Relaxed structures: Pm-3m LaAlO3(100) on I-42m Ag2ZnSnS4(001)

4 cells of LaAlO3(100) on 2 of Ag2ZnSnS4(001), with [001] along [110]; the film is strained by +2.1% and +2.1% in the plane and −1.2% along its normal. The learned potential PET-MAD placed the film on the substrate, for up to three pairs of terminations. DFT then relaxed up to 6 Å on each side of the interface, with the rest of the substrate held and the rest of the film rigid, and the same atoms of each slab alone.

The interface (16 Ag, 20 Al, 20 La, 60 O, 32 S, 8 Sn and 8 Zn atoms), relaxed in r2SCAN+rVV10:
164
Lattice="5.4507 5.4507 0 -5.4507 5.4507 0 0 0 56" pbc="T T F"
Ag -2.735 5.455 6.905
Ag 2.716 5.455 6.905
S 1.13 1.625 7.317
S -1.142 3.839 7.312
S 1.13 7.076 7.317
S -1.142 9.29 7.312
Zn -2.727 2.728 8.704
Zn 2.724 2.728 8.704
Sn -0.003 0.004 8.762
Sn -0.003 5.455 8.762
S -4.029 4.066 10.151
S 1.421 4.066 10.151
S -1.426 6.847 10.152
S 4.025 6.847 10.152
Ag 0 2.725 11.793
Ag -2.725 5.451 11.793
Ag 2.725 5.451 11.793
Ag 0 8.176 11.793
S 1.328 1.328 13.432
S -1.328 4.122 13.432
S 4.122 4.122 13.432
S 1.328 6.779 13.432
Zn 0 0 14.831
Sn -2.725 2.725 14.831
Sn 2.725 2.725 14.831
Zn 0 5.451 14.831
S -1.328 1.328 16.23
S -4.122 4.122 16.23
S 1.328 4.122 16.23
S -1.328 6.779 16.23
Ag 0 2.725 17.869
Ag -2.725 5.451 17.869
Ag 2.725 5.451 17.869
Ag 0 8.176 17.869
S 1.397 1.397 19.508
S -1.397 4.054 19.508
S 4.054 4.054 19.508
S 1.397 6.848 19.508
Sn 0 0 20.907
Zn -2.725 2.725 20.907
Zn 2.725 2.725 20.907
Sn 0 5.451 20.907
S -1.397 1.397 22.306
S -4.054 4.054 22.306
S 1.397 4.054 22.306
S -1.397 6.848 22.306
Ag 0 2.725 23.945
Ag -2.725 5.451 23.945
Ag 2.725 5.451 23.945
Ag 0 8.176 23.945
S -1.368 4.093 25.603
S -4.133 6.761 25.57
S 1.309 6.768 25.561
S -1.351 9.536 25.599
Zn 0.004 5.441 26.962
Sn -2.754 8.118 27.02
Sn 2.669 8.131 27.021
Zn -0.002 10.895 26.97
S -1.254 1.387 28.371
S -4.131 4.147 28.428
S 1.436 4.231 28.363
S -1.273 6.782 28.42
Ag -1.204 4.092 29.229
Ag -1.261 9.576 29.276
Al -1.36 1.428 30.92
O -2.739 2.833 30.925
Al 1.434 4.177 30.919
O 0.013 5.598 30.922
O -2.505 8.287 30.909
O 0.016 10.806 30.92
O 0.048 2.797 30.97
Al -3.895 4.296 30.975
Al -1.467 6.745 30.974
O 2.767 5.525 31.053
O -2.704 5.543 31.235
La 1.327 1.504 32.731
La 1.451 6.834 32.726
O -1.087 7.101 32.715
O 1.189 9.369 32.714
O -1.271 1.466 32.769
La -1.256 4.1 32.76
O 1.376 4.109 32.768
La 4.099 4.195 32.772
O -2.665 5.503 34.476
O 0.073 0.092 34.61
Al -1.314 1.436 34.636
O -2.685 2.785 34.615
O 2.746 2.766 34.613
Al -4.066 4.127 34.606
Al 1.405 4.151 34.636
O 0.054 5.524 34.612
O 2.783 5.506 34.599
Al -1.291 6.906 34.605
O 0.031 2.808 34.661
O 0.027 8.262 34.763
O -1.316 1.429 36.48
La 1.409 1.429 36.48
O -4.041 4.154 36.48
La -1.316 4.154 36.48
O 1.409 4.154 36.48
La 4.135 4.154 36.48
O -1.316 6.88 36.48
La 1.409 6.88 36.48
O 0.047 0.066 38.345
Al -1.316 1.429 38.345
O -2.679 2.792 38.345
O 0.047 2.792 38.345
O 2.772 2.792 38.345
Al -4.041 4.154 38.345
Al 1.409 4.154 38.345
O -2.679 5.517 38.345
O 0.047 5.517 38.345
O 2.772 5.517 38.345
Al -1.316 6.88 38.345
O 0.047 8.242 38.345
O -1.316 1.429 40.209
La 1.409 1.429 40.209
O -4.041 4.154 40.209
La -1.316 4.154 40.209
O 1.409 4.154 40.209
La 4.135 4.154 40.209
O -1.316 6.88 40.209
La 1.409 6.88 40.209
O 0.047 0.066 42.073
Al -1.316 1.429 42.073
O -2.679 2.792 42.073
O 0.047 2.792 42.073
O 2.772 2.792 42.073
Al -4.041 4.154 42.073
Al 1.409 4.154 42.073
O -2.679 5.517 42.073
O 0.047 5.517 42.073
O 2.772 5.517 42.073
Al -1.316 6.88 42.073
O 0.047 8.242 42.073
O -1.289 1.45 43.935
La 1.371 1.465 43.913
La -1.293 4.134 43.894
O 1.385 4.131 43.935
La 4.135 4.155 43.934
O -1.217 6.976 43.939
O 1.309 9.513 43.939
La 1.414 6.877 43.963
O -2.631 5.47 45.547
O 2.848 5.441 45.708
O 0.137 0.151 45.8
Al -1.357 1.431 45.831
O 2.69 2.701 45.791
O -2.72 2.754 45.786
O -0.01 2.848 45.792
Al -4.026 4.181 45.784
Al 1.409 4.193 45.83
O 0.085 5.555 45.794
Al -1.34 6.865 45.786
O -0.056 8.347 46.031
La -1.343 4.186 47.455
La -4.023 6.872 47.494
O -3.714 4.335 47.645
O -1.502 6.562 47.645
O -1.213 1.409 47.742
O 1.439 4.032 47.742
La 3.917 4.373 47.737
La 0.922 7.391 47.974
O -0.325 8.624 49.132

The strained slab of Pm-3m LaAlO3(100) alone (20 Al, 20 La and 60 O atoms), relaxed in r2SCAN+rVV10:
100
Lattice="5.4507 5.4507 0 -5.4507 5.4507 0 0 0 32" pbc="T T F"
Al -1.343 1.404 6.921
O 0.043 2.786 6.889
Al 1.428 4.17 6.921
O 0.029 5.678 6.883
O -2.518 8.225 6.882
O 2.603 8.25 6.882
O 0.056 10.796 6.883
Al -3.901 4.293 7.044
O 2.768 5.512 6.956
Al -1.464 6.731 7.044
O -2.683 5.512 7.201
O -1.282 1.462 8.733
La 1.336 1.494 8.713
La -1.25 4.082 8.713
O 1.367 4.11 8.733
La 4.092 4.19 8.697
La 1.444 6.836 8.697
O -1.099 7.098 8.744
O 1.183 9.377 8.743
O -2.682 5.51 10.461
O 0.051 0.079 10.591
Al -1.318 1.426 10.617
O -2.666 2.793 10.591
O 0.042 2.787 10.62
O 2.75 2.778 10.592
Al -4.072 4.123 10.601
Al 1.403 4.147 10.617
O 0.036 5.495 10.591
O 2.769 5.511 10.559
Al -1.294 6.901 10.601
O 0.042 8.238 10.761
O -1.32 1.424 12.461
La 1.405 1.424 12.461
O -4.046 4.149 12.461
La -1.32 4.149 12.461
O 1.405 4.149 12.461
La 4.13 4.149 12.461
O -1.32 6.875 12.461
La 1.405 6.875 12.461
O 0.042 0.061 14.325
Al -1.32 1.424 14.325
O -2.683 2.787 14.325
O 0.042 2.787 14.325
O 2.768 2.787 14.325
Al -4.046 4.149 14.325
Al 1.405 4.149 14.325
O -2.683 5.512 14.325
O 0.042 5.512 14.325
O 2.768 5.512 14.325
Al -1.32 6.875 14.325
O 0.042 8.237 14.325
O -1.32 1.424 16.189
La 1.405 1.424 16.189
O -4.046 4.149 16.189
La -1.32 4.149 16.189
O 1.405 4.149 16.189
La 4.13 4.149 16.189
O -1.32 6.875 16.189
La 1.405 6.875 16.189
O 0.042 0.061 18.054
Al -1.32 1.424 18.054
O -2.683 2.787 18.054
O 0.042 2.787 18.054
O 2.768 2.787 18.054
Al -4.046 4.149 18.054
Al 1.405 4.149 18.054
O -2.683 5.512 18.054
O 0.042 5.512 18.054
O 2.768 5.512 18.054
Al -1.32 6.875 18.054
O 0.042 8.237 18.054
O -1.293 1.445 19.915
La 1.367 1.46 19.893
La -1.297 4.129 19.875
O 1.38 4.126 19.915
La 4.131 4.15 19.914
La 1.409 6.871 19.944
O -1.222 6.971 19.92
O 1.304 9.508 19.919
O -2.635 5.465 21.527
O 2.843 5.436 21.688
O 0.132 0.146 21.78
Al -1.362 1.426 21.811
O -2.725 2.749 21.767
O 2.685 2.696 21.771
O -0.014 2.842 21.772
Al -4.03 4.176 21.764
Al 1.405 4.188 21.81
O 0.081 5.55 21.774
Al -1.344 6.86 21.766
O -0.06 8.342 22.011
La -1.348 4.181 23.435
La -4.027 6.867 23.474
O -3.719 4.33 23.625
O -1.507 6.557 23.625
O -1.218 1.404 23.722
O 1.434 4.027 23.722
La 3.913 4.368 23.718
La 0.917 7.386 23.954
O -0.329 8.619 25.112

The interface (16 Ag, 20 Al, 20 La, 60 O, 32 S, 8 Sn and 8 Zn atoms), relaxed in r2SCAN+rVV10:
164
Lattice="5.4507 5.4507 0 -5.4507 5.4507 0 0 0 56" pbc="T T F"
Ag -2.735 5.455 7.305
Ag 2.716 5.455 7.305
S 1.13 1.625 7.716
S -1.142 3.839 7.712
S 1.13 7.076 7.716
S -1.142 9.29 7.712
Zn -2.727 2.728 9.103
Zn 2.724 2.728 9.103
Sn -0.003 0.004 9.162
Sn -0.003 5.455 9.162
S -4.029 4.066 10.551
S 1.421 4.066 10.551
S -1.426 6.847 10.552
S 4.025 6.847 10.552
Ag 0 2.725 12.193
Ag -2.725 5.451 12.193
Ag 2.725 5.451 12.193
Ag 0 8.176 12.193
S 1.328 1.328 13.832
S -1.328 4.122 13.832
S 4.122 4.122 13.832
S 1.328 6.779 13.832
Zn 0 0 15.231
Sn -2.725 2.725 15.231
Sn 2.725 2.725 15.231
Zn 0 5.451 15.231
S -1.328 1.328 16.63
S -4.122 4.122 16.63
S 1.328 4.122 16.63
S -1.328 6.779 16.63
Ag 0 2.725 18.269
Ag -2.725 5.451 18.269
Ag 2.725 5.451 18.269
Ag 0 8.176 18.269
S 1.397 1.397 19.908
S -1.397 4.054 19.908
S 4.054 4.054 19.908
S 1.397 6.848 19.908
Sn 0 0 21.307
Zn -2.725 2.725 21.307
Zn 2.725 2.725 21.307
Sn 0 5.451 21.307
S -1.397 1.397 22.706
S -4.054 4.054 22.706
S 1.397 4.054 22.706
S -1.397 6.848 22.706
Ag 0 2.725 24.345
Ag -2.725 5.451 24.345
Ag 2.725 5.451 24.345
Ag 0 8.176 24.345
S -1.295 4.118 25.935
S 1.281 1.303 26.024
S 1.295 6.767 25.959
S -1.31 9.543 26.016
Sn -2.69 2.691 27.31
Zn 0.01 5.422 27.38
Sn -2.713 8.125 27.392
Zn 0.008 10.841 27.487
S -3.816 4.234 28.792
S 1.521 4.278 28.795
S -1.503 6.525 28.8
S 3.824 6.541 28.8
Ag -0.142 2.77 29.566
Ag -0.126 8.288 29.632
O 4.077 4.369 30.685
La -0.053 0.171 31.941
O -0.098 2.88 31.892
La 2.693 3.179 31.863
O -3.004 5.486 31.929
O 2.183 5.805 32.026
O 0.187 8.03 32.02
La 2.544 8.315 32.049
La -0.158 5.652 32.089
O 4.02 4.324 33.631
Al -0.128 2.861 33.813
O -1.434 4.307 33.795
Al -2.905 5.621 33.796
O -1.594 7.038 33.751
O 3.836 7.055 33.782
O 1.111 1.424 33.928
O 1.279 4.158 33.864
Al 2.528 5.638 33.855
Al -0.132 8.297 33.865
O 1.281 9.582 33.897
O 1.119 6.884 34.152
La -2.863 2.88 35.724
O -0.212 2.887 35.704
La 2.563 2.858 35.698
O 2.687 5.519 35.703
O -2.828 5.588 35.696
La -0.197 5.562 35.743
La 5.274 5.58 35.712
O -0.295 8.4 35.708
O 1.197 1.503 37.575
Al -0.166 2.865 37.575
O -1.528 4.228 37.575
O 1.197 4.228 37.575
O 3.922 4.228 37.575
Al -2.891 5.591 37.575
Al 2.56 5.591 37.575
O -1.528 6.953 37.575
O 1.197 6.953 37.575
O 3.922 6.953 37.575
Al -0.165 8.316 37.575
O 1.197 9.679 37.575
O -0.166 2.865 39.44
La 2.56 2.865 39.44
O -2.891 5.591 39.44
La -0.166 5.591 39.44
O 2.56 5.591 39.44
La 5.285 5.591 39.44
O -0.165 8.316 39.44
La 2.56 8.316 39.44
O 1.197 1.503 41.304
Al -0.166 2.865 41.304
O -1.528 4.228 41.304
O 1.197 4.228 41.304
O 3.922 4.228 41.304
Al -2.891 5.591 41.304
Al 2.56 5.591 41.304
O -1.528 6.953 41.304
O 1.197 6.953 41.304
O 3.922 6.953 41.304
Al -0.165 8.316 41.304
O 1.197 9.679 41.304
O -0.166 2.865 43.168
La 2.56 2.865 43.168
O -2.891 5.591 43.168
La -0.166 5.591 43.168
O 2.56 5.591 43.168
La 5.285 5.591 43.168
O -0.165 8.316 43.168
La 2.56 8.316 43.168
O 3.919 4.224 44.854
Al -0.168 2.865 45.004
O -1.53 4.225 44.999
O 1.179 4.231 45.028
Al -2.89 5.587 45.004
Al 2.584 5.563 45.021
O -1.524 6.934 45.028
O 3.918 6.969 45.028
Al -0.192 8.34 45.021
O 1.215 9.673 45.026
O 1.195 1.5 45.06
O 1.195 6.95 45.161
La -0.123 0.187 46.92
La 2.516 2.825 46.919
La -2.816 2.943 46.905
O -0.205 2.901 46.886
O 2.785 5.362 46.874
O -2.853 5.55 46.886
La -0.241 5.52 46.904
O -0.389 8.54 46.873
O 1.197 6.954 48.417
Al 2.415 5.736 48.57
Al -0.021 8.172 48.57
O 1.196 1.501 48.675
Al -0.145 2.845 48.698
O -1.529 4.226 48.742
O 1.354 4.242 48.739
Al -2.916 5.609 48.698
O 3.908 6.796 48.739
O -1.516 7.114 48.738
O 1.039 9.665 48.738

The strained slab of Pm-3m LaAlO3(100) alone (20 Al, 20 La and 60 O atoms), relaxed in r2SCAN+rVV10:
100
Lattice="5.4507 5.4507 0 -5.4507 5.4507 0 0 0 32" pbc="T T F"
O 4.29 4.54 6.892
La 3.044 3.293 8.057
La 0.059 0.309 8.263
O -0.248 2.814 8.257
O -2.888 5.45 8.257
O 2.237 5.747 8.367
O 0.047 7.939 8.367
La 2.544 8.245 8.524
La -0.15 5.55 8.55
O 4.035 4.285 9.979
Al -0.11 2.822 10.177
O -1.46 4.241 10.223
O 1.245 4.158 10.224
Al -2.879 5.59 10.176
Al 2.555 5.578 10.223
O -1.543 6.946 10.222
O 3.86 6.988 10.203
Al -0.123 8.255 10.223
O 1.287 9.561 10.204
O 1.147 1.397 10.289
O 1.179 6.88 10.479
La -2.849 2.849 12.112
O -0.176 2.842 12.077
La 2.567 2.815 12.053
O -2.859 5.526 12.077
La -0.173 5.526 12.125
O 2.679 5.456 12.072
La 5.294 5.542 12.081
O -0.246 8.379 12.072
O 1.211 1.46 13.945
Al -0.152 2.823 13.945
O -1.514 4.186 13.945
O 1.211 4.186 13.945
O 3.936 4.186 13.945
Al -2.877 5.548 13.945
Al 2.574 5.548 13.945
O -1.514 6.911 13.945
O 1.211 6.911 13.945
O 3.936 6.911 13.945
Al -0.152 8.274 13.945
O 1.211 9.636 13.945
O -0.152 2.823 15.809
La 2.574 2.823 15.809
O -2.877 5.548 15.809
La -0.152 5.548 15.809
O 2.574 5.548 15.809
La 5.299 5.548 15.809
O -0.152 8.274 15.809
La 2.574 8.274 15.809
O 1.211 1.46 17.674
Al -0.152 2.823 17.674
O -1.514 4.186 17.674
O 1.211 4.186 17.674
O 3.936 4.186 17.674
Al -2.877 5.548 17.674
Al 2.574 5.548 17.674
O -1.514 6.911 17.674
O 1.211 6.911 17.674
O 3.936 6.911 17.674
Al -0.152 8.274 17.674
O 1.211 9.636 17.674
O -0.152 2.823 19.538
La 2.574 2.823 19.538
O -2.877 5.548 19.538
La -0.152 5.548 19.538
O 2.574 5.548 19.538
La 5.299 5.548 19.538
O -0.152 8.274 19.538
La 2.574 8.274 19.538
O 3.933 4.181 21.223
O 1.209 1.457 21.43
Al -0.154 2.823 21.374
O -1.516 4.183 21.369
O 1.193 4.189 21.398
Al -2.877 5.545 21.373
Al 2.598 5.521 21.39
O -1.51 6.892 21.398
O 3.932 6.927 21.397
Al -0.178 8.298 21.39
O 1.228 9.631 21.396
O 1.209 6.908 21.53
O 2.799 5.32 23.244
O -0.376 8.498 23.243
La -0.11 0.144 23.289
La 2.53 2.782 23.289
La -2.802 2.9 23.274
O -0.191 2.859 23.256
O -2.839 5.507 23.256
La -0.227 5.478 23.274
O 1.21 6.911 24.787
Al 2.429 5.694 24.939
Al -0.008 8.13 24.939
O 1.21 1.458 25.045
Al -0.132 2.802 25.068
O -1.515 4.184 25.112
O 1.368 4.199 25.109
Al -2.903 5.566 25.068
O 3.922 6.754 25.108
O -1.502 7.072 25.108
O 1.053 9.623 25.108

The interface (16 Ag, 20 Al, 20 La, 60 O, 32 S, 8 Sn and 8 Zn atoms), relaxed in r2SCAN+rVV10:
164
Lattice="5.4507 5.4507 0 -5.4507 5.4507 0 0 0 56" pbc="T T F"
Ag -2.735 5.455 6.571
Ag 2.716 5.455 6.571
S 1.13 1.625 6.982
S -1.142 3.839 6.978
S 1.13 7.076 6.982
S -1.142 9.29 6.978
Sn -0.003 0.004 8.428
Zn -2.727 2.728 8.369
Zn 2.724 2.728 8.369
Sn -0.003 5.455 8.428
S -4.029 4.066 9.817
S 1.421 4.066 9.817
S -1.426 6.847 9.818
S 4.025 6.847 9.818
Ag 0 2.725 11.459
Ag -2.725 5.451 11.459
Ag 2.725 5.451 11.459
Ag 0 8.176 11.459
S 1.328 1.328 13.098
S -1.328 4.122 13.098
S 4.122 4.122 13.098
S 1.328 6.779 13.098
Zn 0 0 14.496
Sn -2.725 2.725 14.496
Sn 2.725 2.725 14.496
Zn 0 5.451 14.496
S -1.328 1.328 15.895
S -4.122 4.122 15.895
S 1.328 4.122 15.895
S -1.328 6.779 15.895
Ag 0 2.725 17.534
Ag -2.725 5.451 17.534
Ag 2.725 5.451 17.534
Ag 0 8.176 17.534
S 1.397 1.397 19.174
S -1.397 4.054 19.174
S 4.054 4.054 19.174
S 1.397 6.848 19.174
Sn 0 0 20.572
Zn -2.725 2.725 20.572
Zn 2.725 2.725 20.572
Sn 0 5.451 20.572
S -1.397 1.397 21.971
S -4.054 4.054 21.971
S 1.397 4.054 21.971
S -1.397 6.848 21.971
Ag 0 2.725 23.61
Ag -2.725 5.451 23.61
Ag 2.725 5.451 23.61
Ag 0 8.176 23.61
S 1.277 1.304 25.203
S -1.278 4.145 25.219
S 1.283 6.738 25.302
S -1.403 9.478 25.266
Sn -2.629 2.679 26.584
Zn 5.378 5.434 26.589
Sn 2.596 2.67 26.702
Zn -0.036 5.356 26.79
S -3.91 4.296 27.928
S -1.253 1.366 28.005
S -1.695 6.473 28.142
Ag -0.041 8.065 28.129
S 1.488 4.227 28.196
Ag 0.883 2.469 29.688
O 0.431 0.759 30.831
O -2.296 3.341 30.851
La 3.448 6.475 31.033
La 0.899 9.278 31.016
O 4.605 4.796 32.509
O 2.032 4.995 32.525
O 1.775 7.544 32.54
Al -1.967 3.685 32.627
Al 0.689 0.981 32.665
O -0.781 7.662 32.661
O -0.851 2.125 32.802
Al 3.277 3.523 32.819
O -3.514 4.918 32.751
O -0.702 4.933 32.848
Al 0.528 6.244 32.828
O 1.948 2.273 32.855
O 0.541 0.757 34.532
O -2.213 3.525 34.519
La 0.584 3.561 34.546
La -2.158 6.271 34.504
O 3.332 3.66 34.602
O 0.662 6.29 34.609
La 3.324 6.309 34.6
La 0.602 9.022 34.567
Al 0.587 0.828 36.421
O 1.99 2.143 36.392
O -0.73 2.248 36.392
Al -2.147 3.567 36.418
Al 3.309 3.564 36.444
O -3.553 4.874 36.424
O -0.837 4.966 36.403
Al 0.582 6.282 36.447
O -0.731 7.697 36.416
O 1.892 4.869 36.468
O 4.628 4.98 36.462
O 2.001 7.605 36.45
O 0.583 0.835 38.292
O -2.142 3.56 38.292
La 0.583 3.56 38.292
O 3.308 3.56 38.292
La -2.142 6.285 38.292
O 0.583 6.285 38.292
La 3.308 6.285 38.292
La 0.583 9.011 38.292
Al 0.583 0.835 40.156
O -0.779 2.197 40.156
O 1.946 2.197 40.156
Al -2.142 3.56 40.156
Al 3.308 3.56 40.156
O -3.505 4.923 40.156
O -0.779 4.923 40.156
O 1.946 4.923 40.156
O 4.671 4.923 40.156
Al 0.583 6.285 40.156
O -0.779 7.648 40.156
O 1.946 7.648 40.156
O 0.583 0.835 42.02
O -2.142 3.56 42.02
La 0.583 3.56 42.02
O 3.308 3.56 42.02
La -2.142 6.285 42.02
O 0.583 6.285 42.02
La 3.308 6.285 42.02
La 0.583 9.011 42.02
Al 0.583 0.835 43.884
O -0.779 2.197 43.884
O 1.946 2.197 43.884
Al -2.142 3.56 43.884
Al 3.308 3.56 43.884
O -3.505 4.923 43.884
O -0.779 4.923 43.884
O 1.946 4.923 43.884
O 4.671 4.923 43.884
Al 0.583 6.285 43.884
O -0.779 7.648 43.884
O 1.946 7.648 43.884
O 0.613 0.863 45.709
O -2.112 3.588 45.709
La 0.604 3.585 45.741
La -2.121 6.311 45.742
O 3.27 3.521 45.773
O 0.545 6.247 45.773
La 3.298 6.279 45.784
La 0.573 9.004 45.785
Al 0.54 0.791 47.492
Al -2.186 3.517 47.492
O 1.909 4.888 47.535
O 4.709 4.963 47.45
O -0.816 7.614 47.536
O 1.985 7.688 47.451
O 1.833 2.084 47.721
Al 3.453 3.708 47.681
O -0.894 4.811 47.721
Al 0.728 6.433 47.681
O -0.733 2.244 47.769
O -3.459 4.968 47.768
La 0.841 3.824 49.268
La -1.884 6.55 49.268
O 3.108 3.36 49.479
O 0.383 6.085 49.479

The strained slab of Pm-3m LaAlO3(100) alone (20 Al, 20 La and 60 O atoms), relaxed in r2SCAN+rVV10:
100
Lattice="5.4507 5.4507 0 -5.4507 5.4507 0 0 0 32" pbc="T T F"
O 0.348 0.59 6.657
O -2.369 3.307 6.657
La 3.524 6.484 6.905
La 0.819 9.229 6.89
O 2.021 4.979 8.364
O -0.753 7.656 8.422
Al 0.711 0.95 8.457
Al -2.009 3.669 8.457
O 4.576 4.77 8.453
O 1.811 7.534 8.453
O -0.839 2.119 8.613
O -3.533 4.877 8.587
O 1.959 2.232 8.672
Al 3.259 3.493 8.669
O -0.727 4.918 8.672
Al 0.535 6.217 8.669
O 0.547 0.76 10.363
O -2.199 3.505 10.363
La 0.561 3.519 10.372
La -2.169 6.241 10.352
La 3.318 6.277 10.435
La 0.591 9.001 10.415
O 3.305 3.577 10.451
O 0.618 6.263 10.451
O -0.735 2.224 12.237
Al 0.578 0.805 12.259
O 1.984 2.104 12.257
Al -2.154 3.537 12.259
Al 3.293 3.528 12.288
O -3.571 4.838 12.257
O 1.877 4.835 12.298
O -0.855 4.943 12.257
O 4.611 4.956 12.287
Al 0.569 6.251 12.288
O 1.997 7.569 12.287
O -0.735 7.675 12.272
O 0.571 0.805 14.133
O -2.154 3.53 14.133
La 0.571 3.53 14.133
O 3.297 3.53 14.133
La -2.154 6.255 14.133
O 0.571 6.255 14.133
La 3.297 6.255 14.133
La 0.571 8.981 14.133
Al 0.571 0.805 15.997
O -0.791 2.167 15.997
O 1.934 2.167 15.997
Al -2.154 3.53 15.997
Al 3.297 3.53 15.997
O -3.517 4.893 15.997
O -0.791 4.893 15.997
O 1.934 4.893 15.997
O 4.66 4.893 15.997
Al 0.571 6.255 15.997
O -0.791 7.618 15.997
O 1.934 7.618 15.997
O 0.571 0.805 17.861
O -2.154 3.53 17.861
La 0.571 3.53 17.861
O 3.297 3.53 17.861
La -2.154 6.255 17.861
O 0.571 6.255 17.861
La 3.297 6.255 17.861
La 0.571 8.981 17.861
Al 0.571 0.805 19.726
O -0.791 2.167 19.726
O 1.934 2.167 19.726
Al -2.154 3.53 19.726
Al 3.297 3.53 19.726
O -3.517 4.893 19.726
O -0.791 4.893 19.726
O 1.934 4.893 19.726
O 4.66 4.893 19.726
Al 0.571 6.255 19.726
O -0.791 7.618 19.726
O 1.934 7.618 19.726
O 0.602 0.833 21.55
O 3.259 3.491 21.614
O -2.123 3.557 21.55
La 0.593 3.555 21.583
O 0.533 6.217 21.614
La 3.286 6.249 21.625
La -2.133 6.281 21.583
La 0.561 8.974 21.626
Al 0.528 0.761 23.333
Al -2.197 3.486 23.333
O 4.698 4.933 23.292
O 1.973 7.658 23.293
O 1.897 4.858 23.377
O -0.827 7.584 23.377
Al 3.442 3.678 23.523
Al 0.716 6.403 23.523
O 1.821 2.054 23.562
O -0.744 2.214 23.611
O -0.906 4.78 23.562
O -3.471 4.938 23.609
La 0.829 3.794 25.109
La -1.896 6.52 25.109
O 3.096 3.33 25.321
O 0.371 6.055 25.32
